Relaxed surfaces of UTaO5 (Pbcm)

Miller indices refer to the conventional cell with roughly a = 4.0 Å, b = 12.8 Å, c = 7.5 Å. A slab's termination, or an adsorbate's site, needn't be the most stable one. Unless it was free, the lattice is the bulk crystal's, which may come from another functional.

A (011) slab with O added as an adsorbate (O81Ta16U16, net moment 2 μB), relaxed in r2SCAN+U with the first 32 atoms held:
113
Lattice="8.1429 0 0 0 14.9282 0 0 0 27.8382" pbc="T T F"
O 0.079 11.88 6.505
O 4.149 11.879 6.505
O 0.067 8.523 6.67
O 4.138 8.522 6.671
O 0.053 0.907 7.229
O 4.124 0.908 7.229
O 2.095 2.875 7.474
O 6.168 2.875 7.473
Ta 0.284 10.298 7.567
O 2.102 10.258 7.618
Ta 4.355 10.298 7.567
O 6.174 10.259 7.617
U 0.025 13.641 7.739
U 4.096 13.641 7.738
O 2.061 13.653 7.757
O 6.132 13.652 7.753
Ta 3.899 2.672 7.854
Ta 7.971 2.671 7.855
O 2.067 6.805 7.919
O 6.139 6.804 7.918
U 0.031 6.959 8.016
U 4.102 6.96 8.017
O 0.065 4.616 8.483
O 4.136 4.617 8.48
O 0.099 8.903 9.144
O 4.171 8.903 9.144
O 0.079 11.729 9.07
O 4.152 11.729 9.071
O 3.953 2.298 9.677
O 8.024 2.297 9.678
O 4.024 14.28 9.858
O 8.093 14.28 9.858
O 0.081 6.551 10.316
O 4.157 6.555 10.318
O 2.108 4.397 10.824
O 6.141 4.4 10.831
U 4.125 4.451 10.834
U 0.054 4.457 10.852
O 2.162 8.404 11.033
Ta 4.429 8.439 11.022
O 6.231 8.406 11.042
O 1.928 0.928 11.08
Ta 3.732 0.873 11.107
O 5.995 0.932 11.078
Ta 7.8 0.89 11.141
Ta 0.359 8.429 11.052
U 4.118 12.314 11.141
U 0.045 12.324 11.151
O 2.083 12.365 11.187
O 6.149 12.358 11.182
O 0.084 10.241 11.762
O 4.149 10.235 11.757
O 4.011 2.41 12.351
O 8.067 2.438 12.368
O 3.996 14.406 12.415
O 8.051 14.415 12.435
O 0.075 5.007 12.922
O 0.086 7.885 12.927
O 4.123 7.891 12.903
O 4.127 4.936 13.005
O 3.986 12.053 13.557
O 8.041 12.06 13.587
Ta 4.374 6.502 14.219
O 1.996 9.942 14.171
O 6.041 9.927 14.154
U 8.089 9.94 14.192
U 4.017 9.955 14.174
Ta 0.311 6.435 14.292
O 2.121 6.448 14.321
O 6.175 6.465 14.269
Ta 3.7 13.832 14.256
Ta 7.775 13.849 14.309
O 1.9 13.885 14.284
O 5.97 13.894 14.319
O 2.116 3.004 14.45
U 4.026 2.96 14.463
O 5.935 2.967 14.489
U 8.098 2.975 14.559
O 3.983 0.813 14.952
O 8.057 0.865 14.969
O 0.031 4.93 15.545
O 0.025 8.03 15.493
O 4.115 8.057 15.48
O 4.122 5.044 15.603
O 8.063 10.628 16.239
O 3.988 13.444 16.164
O 8.081 13.468 16.193
O 4.003 10.637 16.284
O 0.036 2.698 16.74
O 4.017 2.654 16.69
U 4.071 0.443 17.184
U 8.139 0.486 17.343
O 1.913 0.591 17.348
O 6.225 0.644 17.345
Ta 4.133 4.783 17.474
U 0 8.546 17.64
O 6.101 8.631 17.636
O 2.036 8.688 17.602
U 4.07 8.703 17.602
Ta 7.891 11.975 17.725
O 2.005 12.12 17.74
O 6.064 12.112 17.721
O 2.175 4.436 17.829
O 5.883 4.438 17.818
Ta 3.827 12.028 17.754
Ta 0.245 4.511 17.866
O 4.035 6.567 18.047
O 0.048 6.472 18.069
O 4.049 13.949 18.576
O 8.098 13.867 18.612
O 8.084 10.447 18.799
O 4.022 10.505 18.848
O 0.007 3.731 19.393

A (011) slab with O added as an adsorbate (O81Ta16U16, net moment 2 μB), relaxed in r2SCAN+U with the first 32 atoms held:
113
Lattice="8.1429 0 0 0 14.9282 0 0 0 27.8382" pbc="T T F"
O 0.079 11.88 6.505
O 4.149 11.879 6.505
O 0.067 8.523 6.67
O 4.138 8.522 6.671
O 0.053 0.907 7.229
O 4.124 0.908 7.229
O 2.095 2.875 7.474
O 6.168 2.875 7.473
Ta 0.284 10.298 7.567
O 2.102 10.258 7.618
Ta 4.355 10.298 7.567
O 6.174 10.259 7.617
U 0.025 13.641 7.739
U 4.096 13.641 7.738
O 2.061 13.653 7.757
O 6.132 13.652 7.753
Ta 3.899 2.672 7.854
Ta 7.971 2.671 7.855
O 2.067 6.805 7.919
O 6.139 6.804 7.918
U 0.031 6.959 8.016
U 4.102 6.96 8.017
O 0.065 4.616 8.483
O 4.136 4.617 8.48
O 0.099 8.903 9.144
O 4.171 8.903 9.144
O 0.079 11.729 9.07
O 4.152 11.729 9.071
O 3.953 2.298 9.677
O 8.024 2.297 9.678
O 4.024 14.28 9.858
O 8.093 14.28 9.858
O 0.087 6.564 10.331
O 4.16 6.572 10.321
O 2.099 4.402 10.819
O 6.154 4.409 10.829
U 4.127 4.45 10.834
U 0.056 4.447 10.859
Ta 0.354 8.43 11.049
O 2.157 8.429 11.037
Ta 4.432 8.45 11.019
O 6.235 8.424 11.044
O 1.929 0.921 11.087
Ta 3.733 0.888 11.131
O 5.997 0.921 11.088
U 4.119 12.345 11.137
U 0.046 12.355 11.142
Ta 7.802 0.907 11.155
O 2.082 12.372 11.186
O 6.153 12.372 11.181
O 0.082 10.255 11.792
O 4.157 10.258 11.776
O 4.011 2.441 12.315
O 8.067 2.449 12.33
O 3.987 14.395 12.425
O 8.057 14.394 12.431
O 0.082 5.03 12.937
O 4.117 7.947 12.902
O 4.133 5.007 12.953
O 0.086 7.955 12.954
O 3.998 12.044 13.607
O 8.057 12.04 13.627
O 6.159 9.919 14.1
U 8.105 9.956 14.145
Ta 4.381 6.511 14.179
O 6.183 6.508 14.239
O 1.909 9.959 14.152
U 4.034 10 14.165
Ta 0.317 6.418 14.302
O 2.13 6.488 14.308
O 1.909 13.886 14.302
Ta 3.709 13.888 14.309
O 5.977 13.891 14.307
Ta 7.78 13.889 14.326
U 4.024 2.946 14.483
O 1.999 2.987 14.496
O 6.051 2.983 14.534
U 8.096 2.987 14.583
O 3.985 0.813 14.997
O 8.053 0.818 15.033
O 4.126 8.124 15.431
O 0.021 8.062 15.488
O 0.042 5.028 15.607
O 4.138 5.097 15.584
O 4.023 10.631 16.195
O 8.058 10.586 16.178
O 3.994 13.424 16.191
O 8.061 13.402 16.197
O 0.031 2.737 16.825
O 4.014 2.765 16.758
U 4.063 0.484 17.317
U 8.134 0.461 17.37
O 2.033 0.576 17.415
O 6.091 0.609 17.41
Ta 4.136 4.75 17.429
O 2.137 8.723 17.54
O 5.984 8.648 17.624
U 8.136 8.569 17.591
U 4.06 8.697 17.575
O 1.992 12.049 17.689
O 6.058 12.036 17.694
Ta 7.875 12.014 17.714
Ta 3.808 12.078 17.725
Ta 0.244 4.527 17.873
O 2.165 4.537 17.871
O 5.887 4.565 17.852
O 4.003 6.641 17.947
O 0.042 6.585 18.048
O 4.025 13.801 18.646
O 8.087 13.754 18.648
O 8.097 10.363 18.727
O 4.028 10.43 18.754
O 8.14 3.838 19.438

A (011) slab with O added as an adsorbate (O81Ta16U16), relaxed in r2SCAN+U with the first 32 atoms held:
113
Lattice="8.1429 0 0 0 14.9282 0 0 0 27.8382" pbc="T T F"
O 0.079 11.88 6.505
O 4.149 11.879 6.505
O 0.067 8.523 6.67
O 4.138 8.522 6.671
O 0.053 0.907 7.229
O 4.124 0.908 7.229
O 2.095 2.875 7.474
O 6.168 2.875 7.473
Ta 0.284 10.298 7.567
O 2.102 10.258 7.618
Ta 4.355 10.298 7.567
O 6.174 10.259 7.617
U 0.025 13.641 7.739
U 4.096 13.641 7.738
O 2.061 13.653 7.757
O 6.132 13.652 7.753
Ta 3.899 2.672 7.854
Ta 7.971 2.671 7.855
O 2.067 6.805 7.919
O 6.139 6.804 7.918
U 0.031 6.959 8.016
U 4.102 6.96 8.017
O 0.065 4.616 8.483
O 4.136 4.617 8.48
O 0.099 8.903 9.144
O 4.171 8.903 9.144
O 0.079 11.729 9.07
O 4.152 11.729 9.071
O 3.953 2.298 9.677
O 8.024 2.297 9.678
O 4.024 14.28 9.858
O 8.093 14.28 9.858
O 0.079 6.547 10.323
O 4.157 6.556 10.323
O 2.091 4.398 10.825
O 6.156 4.402 10.841
U 4.124 4.45 10.84
U 0.053 4.45 10.852
O 2.161 8.404 11.033
Ta 4.425 8.443 11.023
O 6.226 8.408 11.047
O 1.924 0.925 11.073
Ta 3.727 0.89 11.12
O 5.992 0.922 11.073
Ta 7.796 0.882 11.127
Ta 0.357 8.418 11.063
U 4.119 12.339 11.138
U 0.046 12.325 11.154
O 2.081 12.369 11.189
O 6.153 12.365 11.183
O 0.081 10.238 11.774
O 4.149 10.251 11.753
O 4.006 2.444 12.316
O 8.073 2.437 12.325
O 3.988 14.425 12.43
O 8.058 14.419 12.436
O 0.095 7.876 12.934
O 4.117 7.922 12.913
O 0.078 4.962 12.994
O 4.126 4.985 12.978
O 3.997 12.08 13.561
O 8.05 12.072 13.594
O 6.045 9.945 14.137
U 4.025 9.99 14.138
Ta 4.377 6.505 14.204
O 2.005 9.968 14.155
U 8.095 9.962 14.169
Ta 0.313 6.436 14.347
O 2.126 6.467 14.343
O 6.178 6.49 14.265
O 1.909 13.903 14.304
Ta 3.709 13.863 14.284
O 5.978 13.911 14.317
Ta 7.781 13.886 14.313
O 2 3 14.475
U 4.028 2.964 14.473
O 6.058 3.011 14.482
U 8.101 3.041 14.469
O 3.998 0.82 15.005
O 8.057 0.854 15.045
O 0.028 8.061 15.502
O 4.124 8.073 15.496
O 0.035 4.981 15.619
O 4.137 5.078 15.611
O 8.067 10.621 16.25
O 3.997 13.424 16.186
O 8.074 13.425 16.187
O 4.015 10.62 16.284
O 4.035 2.713 16.794
O 0.037 2.672 16.96
U 4.076 0.475 17.232
U 0.004 0.547 17.302
O 1.956 0.585 17.341
O 6.194 0.628 17.358
Ta 4.147 4.788 17.468
U 0.008 8.63 17.64
O 1.944 8.716 17.596
U 4.078 8.723 17.55
O 6.21 8.641 17.651
Ta 7.898 12.046 17.71
O 6.08 12.094 17.746
O 5.91 4.552 17.84
O 2.007 12.1 17.754
Ta 3.824 12.057 17.763
O 2.173 4.53 17.854
Ta 0.242 4.567 17.904
O 0.06 6.598 18.021
O 4.032 6.65 18.005
O 4.046 13.895 18.609
O 8.111 13.884 18.587
O 4.031 10.449 18.812
O 8.111 10.424 18.771
O 0.016 4.011 19.522

A (011) slab with O added as an adsorbate (O81Ta16U16), relaxed in r2SCAN+U with the first 32 atoms held:
113
Lattice="8.1429 0 0 0 14.9282 0 0 0 27.8382" pbc="T T F"
O 0.079 11.88 6.505
O 4.149 11.879 6.505
O 0.067 8.523 6.67
O 4.138 8.522 6.671
O 0.053 0.907 7.229
O 4.124 0.908 7.229
O 2.095 2.875 7.474
O 6.168 2.875 7.473
Ta 0.284 10.298 7.567
O 2.102 10.258 7.618
Ta 4.355 10.298 7.567
O 6.174 10.259 7.617
U 0.025 13.641 7.739
U 4.096 13.641 7.738
O 2.061 13.653 7.757
O 6.132 13.652 7.753
Ta 3.899 2.672 7.854
Ta 7.971 2.671 7.855
O 2.067 6.805 7.919
O 6.139 6.804 7.918
U 0.031 6.959 8.016
U 4.102 6.96 8.017
O 0.065 4.616 8.483
O 4.136 4.617 8.48
O 0.099 8.903 9.144
O 4.171 8.903 9.144
O 0.079 11.729 9.07
O 4.152 11.729 9.071
O 3.953 2.298 9.677
O 8.024 2.297 9.678
O 4.024 14.28 9.858
O 8.093 14.28 9.858
O 0.082 6.548 10.315
O 4.157 6.555 10.317
O 2.113 4.395 10.824
U 4.125 4.45 10.832
O 6.137 4.398 10.834
U 0.054 4.459 10.85
O 2.163 8.404 11.032
Ta 4.431 8.439 11.023
O 6.233 8.407 11.04
O 1.925 0.933 11.074
Ta 3.729 0.864 11.11
O 5.997 0.931 11.083
Ta 7.802 0.899 11.142
Ta 0.36 8.432 11.05
U 0.046 12.322 11.144
U 4.117 12.318 11.15
O 2.085 12.361 11.181
O 6.148 12.36 11.186
O 0.085 10.239 11.76
O 4.15 10.234 11.763
O 4.011 2.407 12.352
O 8.066 2.429 12.381
O 3.983 14.408 12.42
O 8.069 14.408 12.423
O 0.077 5.006 12.912
O 0.083 7.877 12.922
O 4.127 7.878 12.899
O 4.125 4.915 13.024
O 3.978 12.063 13.563
O 8.049 12.052 13.58
O 6.045 9.932 14.145
Ta 4.374 6.506 14.23
O 1.995 9.934 14.163
U 8.091 9.936 14.195
U 4.019 9.967 14.17
Ta 0.311 6.437 14.283
O 2.12 6.445 14.317
O 6.175 6.459 14.269
Ta 3.7 13.849 14.287
Ta 7.774 13.842 14.277
O 1.897 13.891 14.304
O 5.974 13.894 14.285
U 4.028 2.968 14.443
O 2.118 3.005 14.46
O 5.937 2.973 14.492
U 8.099 2.978 14.587
O 3.985 0.837 14.944
O 8.054 0.848 14.978
O 0.029 4.926 15.537
O 0.026 8.027 15.486
O 4.119 8.056 15.478
O 4.119 5.039 15.611
O 8.068 10.619 16.248
O 4.01 13.454 16.168
O 8.064 13.453 16.179
O 4.006 10.643 16.268
O 4.028 2.645 16.725
O 0.03 2.684 16.757
U 4.068 0.528 17.239
U 8.139 0.405 17.283
O 2.126 0.599 17.307
O 6.009 0.63 17.295
Ta 4.134 4.802 17.486
U 0.004 8.54 17.639
O 2.042 8.688 17.59
U 4.074 8.728 17.6
O 6.104 8.654 17.622
Ta 7.898 11.956 17.74
O 1.997 12.13 17.72
Ta 3.823 12.058 17.739
O 6.077 12.099 17.729
O 2.176 4.447 17.812
O 5.893 4.446 17.81
Ta 0.233 4.508 17.873
O 0.042 6.471 18.06
O 4.052 6.578 18.058
O 4.046 13.933 18.573
O 8.106 13.875 18.617
O 8.095 10.434 18.814
O 4.017 10.525 18.832
O 0.019 3.791 19.43

A (011) slab with O added as an adsorbate (O81Ta16U16, net moment 2 μB), relaxed in r2SCAN+U with the first 32 atoms held:
113
Lattice="8.1429 0 0 0 14.9282 0 0 0 27.8382" pbc="T T F"
O 0.079 11.88 6.505
O 4.149 11.879 6.505
O 0.067 8.523 6.67
O 4.138 8.522 6.671
O 0.053 0.907 7.229
O 4.124 0.908 7.229
O 2.095 2.875 7.474
O 6.168 2.875 7.473
Ta 0.284 10.298 7.567
O 2.102 10.258 7.618
Ta 4.355 10.298 7.567
O 6.174 10.259 7.617
U 0.025 13.641 7.739
U 4.096 13.641 7.738
O 2.061 13.653 7.757
O 6.132 13.652 7.753
Ta 3.899 2.672 7.854
Ta 7.971 2.671 7.855
O 2.067 6.805 7.919
O 6.139 6.804 7.918
U 0.031 6.959 8.016
U 4.102 6.96 8.017
O 0.065 4.616 8.483
O 4.136 4.617 8.48
O 0.099 8.903 9.144
O 4.171 8.903 9.144
O 0.079 11.729 9.07
O 4.152 11.729 9.071
O 3.953 2.298 9.677
O 8.024 2.297 9.678
O 4.024 14.28 9.858
O 8.093 14.28 9.858
O 0.088 6.52 10.313
O 4.155 6.523 10.325
O 2.002 4.357 10.802
O 6.242 4.398 10.81
U 0.051 4.421 10.86
U 4.122 4.449 10.855
O 2.169 8.386 11.016
O 6.234 8.383 11.027
Ta 4.432 8.452 11.024
O 1.927 0.926 11.084
Ta 3.732 0.878 11.13
O 6 0.926 11.089
Ta 0.364 8.426 11.052
Ta 7.807 0.891 11.156
U 0.052 12.339 11.154
U 4.124 12.34 11.151
O 2.087 12.37 11.182
O 6.158 12.37 11.184
O 0.097 10.236 11.743
O 4.168 10.246 11.736
O 4.014 2.495 12.259
O 8.074 2.514 12.268
O 3.983 14.43 12.442
O 8.061 14.433 12.453
O 0.09 5.075 12.824
O 4.135 5.031 12.87
O 0.092 7.901 12.917
O 4.121 7.927 12.894
O 4 12.066 13.551
O 8.067 12.063 13.567
O 6.073 9.938 14.119
Ta 4.394 6.524 14.195
O 6.193 6.476 14.215
O 2 9.948 14.153
U 4.036 9.988 14.163
U 8.107 9.962 14.158
Ta 0.332 6.445 14.283
O 2.142 6.451 14.28
O 1.91 13.871 14.319
Ta 3.711 13.856 14.322
O 5.983 13.874 14.317
Ta 7.785 13.856 14.335
U 4.03 2.907 14.499
O 6.042 2.948 14.523
O 2.019 2.96 14.493
U 8.103 2.958 14.629
O 3.996 0.79 15.011
O 8.064 0.806 15.04
O 0.037 4.971 15.52
O 4.143 5.054 15.546
O 0.043 8.008 15.486
O 4.142 8.054 15.454
O 3.993 13.38 16.196
O 8.058 13.373 16.209
O 8.068 10.535 16.263
O 4.028 10.587 16.253
O 0.026 2.725 16.815
O 4.026 2.745 16.762
U 4.072 0.437 17.333
U 0 0.401 17.376
O 2.045 0.535 17.414
O 6.096 0.56 17.412
Ta 4.155 4.729 17.402
U 0.002 8.573 17.591
O 5.996 8.627 17.632
O 2.145 8.684 17.554
U 4.07 8.672 17.589
O 1.994 12.016 17.727
Ta 3.812 12.025 17.748
O 6.069 12.006 17.739
O 2.162 4.538 17.802
O 5.925 4.552 17.787
Ta 7.885 11.957 17.755
Ta 0.236 4.534 17.863
O 0.04 6.568 18.034
O 4.022 6.603 17.953
O 8.105 13.737 18.665
O 4.036 13.766 18.657
O 8.098 10.335 18.795
O 4.028 10.391 18.794
O 0.025 3.859 19.438

A (011) slab with O added as an adsorbate (O81Ta16U16, net moment 2 μB), relaxed in r2SCAN+U with the first 32 atoms held:
113
Lattice="8.1429 0 0 0 14.9282 0 0 0 27.8382" pbc="T T F"
O 0.079 11.88 6.505
O 4.149 11.879 6.505
O 0.067 8.523 6.67
O 4.138 8.522 6.671
O 0.053 0.907 7.229
O 4.124 0.908 7.229
O 2.095 2.875 7.474
O 6.168 2.875 7.473
Ta 0.284 10.298 7.567
O 2.102 10.258 7.618
Ta 4.355 10.298 7.567
O 6.174 10.259 7.617
U 0.025 13.641 7.739
U 4.096 13.641 7.738
O 2.061 13.653 7.757
O 6.132 13.652 7.753
Ta 3.899 2.672 7.854
Ta 7.971 2.671 7.855
O 2.067 6.805 7.919
O 6.139 6.804 7.918
U 0.031 6.959 8.016
U 4.102 6.96 8.017
O 0.065 4.616 8.483
O 4.136 4.617 8.48
O 0.099 8.903 9.144
O 4.171 8.903 9.144
O 0.079 11.729 9.07
O 4.152 11.729 9.071
O 3.953 2.298 9.677
O 8.024 2.297 9.678
O 4.024 14.28 9.858
O 8.093 14.28 9.858
O 0.08 6.552 10.323
O 4.156 6.559 10.323
O 2.106 4.4 10.827
U 4.124 4.446 10.833
O 6.141 4.402 10.838
U 0.053 4.452 10.866
O 2.161 8.408 11.038
Ta 4.424 8.437 11.022
O 6.225 8.411 11.044
O 1.923 0.926 11.072
Ta 3.725 0.877 11.118
O 5.995 0.923 11.082
Ta 7.799 0.911 11.14
Ta 0.357 8.428 11.053
U 0.046 12.334 11.139
U 4.117 12.341 11.145
O 2.086 12.37 11.183
O 6.147 12.37 11.186
O 0.081 10.248 11.76
O 4.147 10.245 11.766
O 4.009 2.432 12.314
O 8.068 2.457 12.329
O 3.978 14.423 12.438
O 8.068 14.421 12.433
O 0.08 5.017 12.944
O 0.082 7.902 12.932
O 4.127 7.908 12.918
O 4.128 4.956 13.009
O 3.99 12.083 13.575
O 8.053 12.062 13.586
O 6.045 9.948 14.141
U 4.021 9.995 14.126
Ta 4.373 6.497 14.217
O 2 9.959 14.152
U 8.093 9.952 14.171
Ta 0.316 6.445 14.307
O 2.128 6.475 14.328
O 6.173 6.486 14.275
O 1.906 13.902 14.324
Ta 3.709 13.876 14.313
O 5.98 13.905 14.302
Ta 7.78 13.863 14.282
U 4.031 2.97 14.434
O 2.023 2.997 14.499
O 6.038 2.99 14.519
U 8.102 3.021 14.575
O 3.992 0.83 15.026
O 8.06 0.827 15.041
O 0.028 8.061 15.494
O 4.118 8.061 15.51
O 0.034 4.991 15.584
O 4.123 5.058 15.631
O 4.005 13.409 16.192
O 8.063 13.416 16.189
O 4.01 10.613 16.271
O 8.069 10.612 16.261
O 0.032 2.706 16.843
O 4.044 2.65 16.909
U 0.002 0.429 17.26
U 4.071 0.556 17.286
O 6.014 0.607 17.335
O 2.129 0.581 17.354
Ta 4.145 4.822 17.492
U 4.078 8.751 17.538
U 0.008 8.601 17.634
O 6.219 8.63 17.642
O 1.935 8.695 17.602
Ta 7.895 12 17.733
Ta 3.824 12.082 17.745
O 2.171 4.527 17.837
O 5.915 4.553 17.822
O 2.005 12.099 17.75
O 6.077 12.069 17.754
Ta 0.234 4.535 17.873
O 0.052 6.571 18.012
O 4.04 6.653 18.03
O 4.049 13.888 18.603
O 8.105 13.857 18.612
O 4.03 10.442 18.793
O 8.111 10.406 18.791
O 0.012 3.915 19.468

A (011) slab with O added as an adsorbate (O81Ta16U16), relaxed in r2SCAN+U with the first 32 atoms held:
113
Lattice="8.1429 0 0 0 14.9282 0 0 0 27.8382" pbc="T T F"
O 0.079 11.88 6.505
O 4.149 11.879 6.505
O 0.067 8.523 6.67
O 4.138 8.522 6.671
O 0.053 0.907 7.229
O 4.124 0.908 7.229
O 2.095 2.875 7.474
O 6.168 2.875 7.473
Ta 0.284 10.298 7.567
O 2.102 10.258 7.618
Ta 4.355 10.298 7.567
O 6.174 10.259 7.617
U 0.025 13.641 7.739
U 4.096 13.641 7.738
O 2.061 13.653 7.757
O 6.132 13.652 7.753
Ta 3.899 2.672 7.854
Ta 7.971 2.671 7.855
O 2.067 6.805 7.919
O 6.139 6.804 7.918
U 0.031 6.959 8.016
U 4.102 6.96 8.017
O 0.065 4.616 8.483
O 4.136 4.617 8.48
O 0.099 8.903 9.144
O 4.171 8.903 9.144
O 0.079 11.729 9.07
O 4.152 11.729 9.071
O 3.953 2.298 9.677
O 8.024 2.297 9.678
O 4.024 14.28 9.858
O 8.093 14.28 9.858
O 0.08 6.551 10.324
O 4.156 6.561 10.323
O 2.102 4.4 10.826
O 6.146 4.403 10.836
U 4.124 4.451 10.836
U 0.053 4.449 10.861
O 2.16 8.407 11.036
Ta 4.426 8.442 11.024
O 6.228 8.412 11.045
O 1.924 0.925 11.073
Ta 3.726 0.878 11.115
O 5.994 0.923 11.082
Ta 7.799 0.911 11.143
Ta 0.356 8.425 11.053
U 0.046 12.337 11.138
U 4.117 12.336 11.146
O 2.084 12.372 11.181
O 6.149 12.368 11.186
O 0.083 10.245 11.763
O 4.147 10.248 11.765
O 4.01 2.437 12.31
O 8.068 2.452 12.333
O 3.98 14.424 12.436
O 8.066 14.42 12.435
O 0.079 5.008 12.949
O 0.085 7.901 12.938
O 4.125 7.911 12.912
O 4.131 4.965 13.002
O 3.985 12.08 13.577
O 8.057 12.063 13.585
O 6.059 9.949 14.135
Ta 4.374 6.511 14.219
O 1.989 9.957 14.165
U 4.023 9.992 14.152
U 8.095 9.955 14.155
Ta 0.317 6.43 14.3
O 2.128 6.471 14.327
O 6.175 6.491 14.275
O 1.905 13.904 14.323
Ta 3.707 13.877 14.306
O 5.978 13.902 14.302
Ta 7.778 13.858 14.286
U 4.03 2.971 14.431
O 2.018 2.996 14.499
O 6.043 2.987 14.523
U 8.101 3.018 14.58
O 3.992 0.834 15.022
O 8.059 0.819 15.049
O 0.026 8.038 15.514
O 4.12 8.081 15.49
O 0.033 4.992 15.591
O 4.125 5.056 15.617
O 4.007 13.422 16.187
O 8.062 13.405 16.19
O 4.019 10.638 16.26
O 8.065 10.581 16.279
O 0.032 2.701 16.851
O 4.04 2.676 16.888
U 0.002 0.419 17.255
U 4.073 0.551 17.282
O 6.004 0.61 17.331
O 2.142 0.581 17.352
Ta 4.148 4.786 17.472
U 0.001 8.593 17.593
O 2.149 8.73 17.573
U 4.07 8.73 17.584
O 5.99 8.68 17.637
Ta 7.899 11.981 17.75
O 2.004 12.097 17.744
Ta 3.825 12.084 17.728
O 2.162 4.534 17.835
O 5.922 4.557 17.814
O 6.083 12.073 17.759
Ta 0.23 4.545 17.879
O 0.047 6.597 18.041
O 4.031 6.628 18.003
O 4.051 13.887 18.599
O 8.109 13.86 18.612
O 8.105 10.387 18.802
O 4.034 10.461 18.789
O 0.009 3.915 19.47

A (011) slab with O2H added as an adsorbate (HO82Ta16U16, net moment 1 μB), relaxed in r2SCAN+U with the first 32 atoms held:
115
Lattice="8.1429 0 0 0 14.9282 0 0 0 27.8382" pbc="T T F"
O 0.079 11.88 6.505
O 4.149 11.879 6.505
O 0.067 8.523 6.67
O 4.138 8.522 6.671
O 0.053 0.907 7.229
O 4.124 0.908 7.229
O 2.095 2.875 7.474
O 6.168 2.875 7.473
Ta 0.284 10.298 7.567
O 2.102 10.258 7.618
Ta 4.355 10.298 7.567
O 6.174 10.259 7.617
U 0.025 13.641 7.739
U 4.096 13.641 7.738
O 2.061 13.653 7.757
O 6.132 13.652 7.753
Ta 3.899 2.672 7.854
Ta 7.971 2.671 7.855
O 2.067 6.805 7.919
O 6.139 6.804 7.918
U 0.031 6.959 8.016
U 4.102 6.96 8.017
O 0.065 4.616 8.483
O 4.136 4.617 8.48
O 0.099 8.903 9.144
O 4.171 8.903 9.144
O 0.079 11.729 9.07
O 4.152 11.729 9.071
O 3.953 2.298 9.677
O 8.024 2.297 9.678
O 4.024 14.28 9.858
O 8.093 14.28 9.858
O 0.088 6.549 10.326
O 4.155 6.552 10.318
O 2.082 4.398 10.842
O 6.163 4.403 10.831
U 4.123 4.455 10.844
U 0.05 4.451 10.85
Ta 0.365 8.433 11.043
O 2.167 8.418 11.02
Ta 4.437 8.441 11.023
O 6.239 8.395 11.044
O 1.915 0.926 11.077
Ta 3.72 0.867 11.114
O 5.981 0.926 11.064
Ta 7.785 0.856 11.123
U 4.111 12.324 11.147
U 0.037 12.321 11.167
O 2.07 12.354 11.194
O 6.148 12.362 11.174
O 4.161 10.239 11.748
O 0.067 10.23 11.775
O 4.003 2.43 12.338
O 8.055 2.422 12.343
O 3.972 14.403 12.412
O 8.018 14.403 12.428
O 0.123 7.868 12.925
O 4.12 7.898 12.897
O 0.05 4.936 13.024
O 4.142 4.974 12.969
O 3.98 12.061 13.546
O 8.007 12.066 13.587
O 1.978 9.965 14.126
Ta 4.415 6.507 14.209
O 6.218 6.502 14.243
O 6.035 9.922 14.163
U 4.004 9.973 14.155
U 8.078 9.967 14.184
O 2.142 6.41 14.326
Ta 0.333 6.472 14.284
Ta 3.66 13.844 14.283
O 1.86 13.864 14.265
O 5.933 13.898 14.326
Ta 7.738 13.87 14.336
O 1.877 3.031 14.41
U 3.996 2.91 14.464
U 8.072 2.946 14.461
O 6.119 2.97 14.476
O 3.899 0.824 14.913
O 8.032 0.86 14.928
O 0.061 8.038 15.507
O 4.094 8.049 15.468
O 4.281 5.068 15.613
O 0.06 5.058 15.703
O 3.889 13.431 16.174
O 8.034 13.473 16.21
O 3.937 10.612 16.254
O 8.065 10.606 16.252
O 3.879 2.741 16.597
O 8.118 2.782 16.605
O 5.962 0.607 17.241
U 3.929 0.461 17.283
U 7.999 0.544 17.414
O 1.907 0.658 17.511
Ta 4.095 4.777 17.473
O 6.106 8.718 17.528
Ta 0.341 4.645 17.614
O 1.992 8.657 17.643
U 4.051 8.745 17.566
U 8.118 8.709 17.62
O 1.932 12.094 17.742
O 5.995 12.078 17.665
Ta 7.812 12.069 17.744
Ta 3.748 12.057 17.752
O 2.174 4.536 17.861
O 4.129 6.562 18.019
O 8.103 6.376 18.125
O 5.594 4.109 18.231
O 3.975 13.841 18.629
H 6.373 2.95 18.703
O 7.957 13.834 18.665
O 3.987 10.472 18.815
O 8.025 10.475 18.812
O 7.181 2.373 19.018
O 8.131 3.44 19.141
